Relaxed point defects in ScNi3Ga2 (P63/mmc)

Each is one defect in a periodic cell, named by the atoms that it adds and removes. Nearby atoms may have rearranged, and its site needn't be the most stable one. Unless it was free, the lattice is the bulk crystal's, which may come from another functional.

One Sc vacancy (Ga28Ni42Sc13), relaxed in r2SCAN:
83
Lattice="-2.0233 -10.5135 0 10.1167 3.5045 0 -4.0467 -7.009 11.3382" pbc="T T T"
Ni 0.053 -6.992 0.005
Ni 6.07 -3.481 0.001
Ni 0.025 -0.054 0.013
Ga 2.075 -5.83 0.939
Ga 8.126 -2.392 0.916
Ga 4.045 -2.323 0.94
Ga 6.095 1.199 0.964
Ga 0.021 -2.289 1.078
Ga -0.23 -9.3 1.156
Ga 6.352 -5.793 1.154
Ni 1.943 -8.206 1.445
Ni 0.019 -4.661 1.441
Ni 4.181 -4.703 1.44
Ni 6.112 -1.174 1.425
Ni 6.098 -8.14 1.501
Ni 2.037 -1.135 1.488
Ni -2.006 -10.416 2.786
Sc 4.028 -7.006 2.797
Sc 2.103 -3.534 2.803
Sc 4.095 0.003 2.799
Sc 8.085 -0.047 2.804
Sc 0.032 -6.924 2.854
Sc 6.091 -3.42 2.858
Ni 0.013 -11.67 4.099
Ni 6.101 -8.165 4.095
Ni 2.022 -8.172 4.198
Ni -1.997 -8.145 4.207
Ni 4.105 -4.665 4.197
Ni 0.042 -4.624 4.2
Ni 6.083 -1.145 4.227
Ga -0.03 -9.361 4.525
Ga 6.152 -5.858 4.525
Ga 0.022 -2.264 4.546
Ga 4.09 -9.308 4.672
Ga -1.99 -5.833 4.694
Ga 2.06 -5.826 4.697
Ga 4.042 -2.31 4.696
Ni -1.998 -10.496 5.582
Ni 2.046 -10.484 5.638
Ni 4.085 -6.984 5.634
Ni -1.992 -3.503 5.64
Ni 2.045 -3.49 5.643
Ni 0.033 -6.996 5.657
Ni 6.084 -3.487 5.666
Ga 0.023 -11.663 6.565
Ga -2.001 -8.161 6.626
Ga 2.063 -8.157 6.639
Ga 6.102 -8.166 6.562
Ga 0.025 -4.669 6.636
Ga 4.069 -4.651 6.633
Ga 4.069 -11.671 6.658
Ni 0.032 -9.324 7.044
Ni -1.996 -12.844 7.053
Ni 4.079 -9.335 7.124
Ni 2.054 -5.825 7.139
Ni 6.092 -5.823 7.053
Ni -2.004 -5.83 7.155
Ni 4.068 -2.319 7.152
Sc -2.003 -10.501 8.431
Sc -4.019 -14.014 8.499
Sc 0.036 -13.987 8.494
Sc 2.041 -10.518 8.496
Sc 0.006 -6.999 8.498
Sc 4.099 -6.99 8.484
Sc 6.094 -3.491 8.552
Ni -1.988 -12.832 9.822
Ni 4.071 -9.357 9.842
Ni 0.015 -9.329 9.821
Ni 2.053 -5.829 9.847
Ni -4.019 -9.355 9.887
Ni 2.056 -12.831 9.983
Ni -2.002 -5.821 9.985
Ga -4.021 -11.686 10.342
Ga 0.022 -11.661 10.349
Ga 2.05 -8.168 10.326
Ga -1.987 -15.169 10.351
Ga -1.998 -8.169 10.381
Ga 4.072 -4.664 10.39
Ga 4.072 -11.672 10.493
Ni 0.029 -14.004 11.335
Ni -2.006 -10.512 11.318
Ni 0.03 -6.993 11.334
Ni 4.077 -6.997 11.325

One Ni vacancy (Ga28Ni41Sc14), relaxed in r2SCAN:
83
Lattice="-2.0233 -10.5135 0 10.1167 3.5045 0 -4.0467 -7.009 11.3382" pbc="T T T"
Ni 4.045 -7.013 0.003
Ni 2.022 -3.504 0.001
Ni 4.052 0.002 0.001
Ni 8.09 0.005 0
Ga -0.065 -9.306 0.939
Ga 6.137 -5.802 0.945
Ga 8.092 -2.41 0.938
Ga 2.04 -5.834 0.988
Ga -0.004 -2.354 0.981
Ga 4.033 -2.324 0.979
Ga 6.07 1.169 0.998
Ni 1.99 -8.183 1.47
Ni 6.081 -8.145 1.471
Ni -0.021 -4.707 1.468
Ni 4.087 -4.673 1.469
Ni 6.091 -1.193 1.471
Ni 2.004 -1.134 1.465
Sc 1.999 -10.5 2.822
Sc 4.069 -6.996 2.822
Sc 2.024 -3.502 2.831
Sc 8.092 -0.026 2.822
Sc -2.024 -10.5 2.863
Sc -0.014 -7.017 2.862
Sc 6.082 -3.507 2.864
Ni -0.01 -11.684 4.205
Ni 2.028 -8.168 4.199
Ni 6.074 -8.185 4.2
Ni 0.008 -4.678 4.202
Ni 4.048 -4.662 4.203
Ni 6.06 -1.166 4.205
Ni -2.024 -8.177 4.321
Ga 0.004 -9.344 4.68
Ga 4.046 -9.345 4.688
Ga -2.025 -5.837 4.685
Ga 2.029 -5.84 4.69
Ga 6.068 -5.844 4.68
Ga -0.003 -2.342 4.689
Ga 4.044 -2.331 4.693
Ni -2.024 -10.516 5.686
Ni 2.017 -10.508 5.666
Ni 0.002 -7.006 5.689
Ni 4.052 -7.007 5.666
Ni -2.024 -3.511 5.666
Ni 2.024 -3.504 5.672
Ni 6.067 -3.502 5.689
Ga -0.001 -11.68 6.65
Ga 2.026 -8.175 6.646
Ga 6.07 -8.18 6.647
Ga -0.001 -4.673 6.648
Ga 4.048 -4.671 6.649
Ga 4.043 -11.679 6.65
Ga -2.025 -8.175 6.732
Ni -2.024 -12.856 7.137
Ni -0.002 -9.343 7.131
Ni 4.046 -9.346 7.137
Ni -2.026 -5.84 7.141
Ni 2.028 -5.838 7.141
Ni 6.071 -5.841 7.132
Ni 4.043 -2.332 7.144
Sc -4.055 -14.024 8.513
Sc 0.001 -14.017 8.508
Sc -2.024 -10.53 8.508
Sc 2.032 -10.516 8.512
Sc 0.013 -7 8.511
Sc 4.047 -7.01 8.504
Sc 6.056 -3.485 8.521
Ni -2.012 -12.848 9.87
Ni 2.035 -12.84 9.874
Ni -4.049 -9.357 9.862
Ni 4.045 -9.361 9.864
Ni -0.01 -9.336 9.86
Ni -2.037 -5.83 9.866
Ni 2.026 -5.839 9.882
Ga -2.024 -15.187 10.363
Ga -4.05 -11.687 10.359
Ga 0.004 -11.679 10.36
Ga -2.027 -8.172 10.351
Ga 2.026 -8.178 10.362
Ga 4.047 -4.669 10.363
Ga 4.047 -11.68 10.515
Ni -4.011 -13.998 11.333
Ni 1.988 -10.491 11.333
Ni -4.047 -7.049 11.334

One Ga vacancy (Ga27Ni42Sc14), relaxed in r2SCAN:
83
Lattice="-2.0233 -10.5135 0 10.1167 3.5045 0 -4.0467 -7.009 11.3382" pbc="T T T"
Ni -2.023 -10.51 0.009
Ni -0.003 -7.016 -0.001
Ni 4.045 -7.008 0.003
Ni 2.022 -3.506 0.008
Ni 6.066 -3.501 -0.001
Ni 4.05 -0.002 0.004
Ga 0 -9.346 0.971
Ga 2.017 -5.844 0.988
Ga 6.07 -5.839 0.966
Ga -0.001 -2.33 0.993
Ga 4.051 -2.339 0.992
Ga 8.093 -2.336 0.96
Ga 6.071 1.168 0.977
Ni 2.019 -8.176 1.478
Ni 6.072 -8.173 1.477
Ni -0.003 -4.675 1.471
Ni 4.048 -4.673 1.477
Ni 8.092 -4.671 1.455
Ni 2.022 -1.166 1.47
Ni 6.072 -1.171 1.473
Sc 2.013 -10.507 2.839
Sc 4.056 -7.002 2.839
Sc 2.023 -3.505 2.837
Sc 8.092 -0.014 2.837
Sc -2.025 -10.465 2.872
Sc -0.042 -7.031 2.871
Sc 6.113 -3.526 2.871
Ni 0.005 -11.68 4.201
Ni 2.015 -8.185 4.199
Ni 6.065 -8.165 4.195
Ni -0.004 -4.668 4.205
Ni 4.046 -4.676 4.205
Ni 6.082 -1.169 4.201
Ni -2.023 -8.176 4.499
Ga 4.047 -9.344 4.683
Ga 2.018 -5.842 4.681
Ga 0 -2.33 4.682
Ga 4.051 -2.34 4.682
Ga -0.009 -9.345 4.759
Ga -2.019 -5.848 4.759
Ga 6.076 -5.833 4.759
Ni -2.026 -10.536 5.689
Ni 2.043 -10.527 5.653
Ni 6.072 -10.49 5.653
Ni 0.021 -7 5.688
Ni 4.025 -7.018 5.654
Ni 2.023 -3.504 5.669
Ni 6.052 -3.49 5.688
Ga -0.008 -11.662 6.647
Ga 4.063 -11.693 6.659
Ga 2.007 -8.187 6.654
Ga 6.071 -8.159 6.652
Ga -0.014 -4.691 6.651
Ga 4.068 -4.676 6.651
Ni -2.028 -12.865 7.13
Ni 4.047 -9.347 7.123
Ni 2.038 -5.839 7.128
Ni 4.037 -2.326 7.13
Ni -0.079 -9.299 7.153
Ni -2.025 -5.934 7.154
Ni 6.15 -5.798 7.153
Sc -4.041 -14.048 8.487
Sc -2.022 -10.489 8.491
Sc 1.992 -10.498 8.487
Sc -0.02 -7.022 8.489
Sc 4.074 -6.991 8.486
Sc 2.022 -3.504 8.498
Sc 6.091 -3.521 8.49
Ni 4.048 -9.345 9.85
Ni -2.024 -12.854 9.871
Ni 2.021 -12.846 9.859
Ni -4.04 -9.345 9.873
Ni -0.004 -9.34 9.872
Ni -2.024 -5.848 9.86
Ni 2.029 -5.841 9.864
Ga 4.041 -11.68 10.35
Ga -2.02 -15.192 10.367
Ga -4.045 -11.689 10.358
Ga -0.004 -11.682 10.366
Ga -2.023 -8.177 10.36
Ga 2.03 -8.173 10.358
Ga 4.048 -4.666 10.365
Ni 4.054 -7.005 11.333
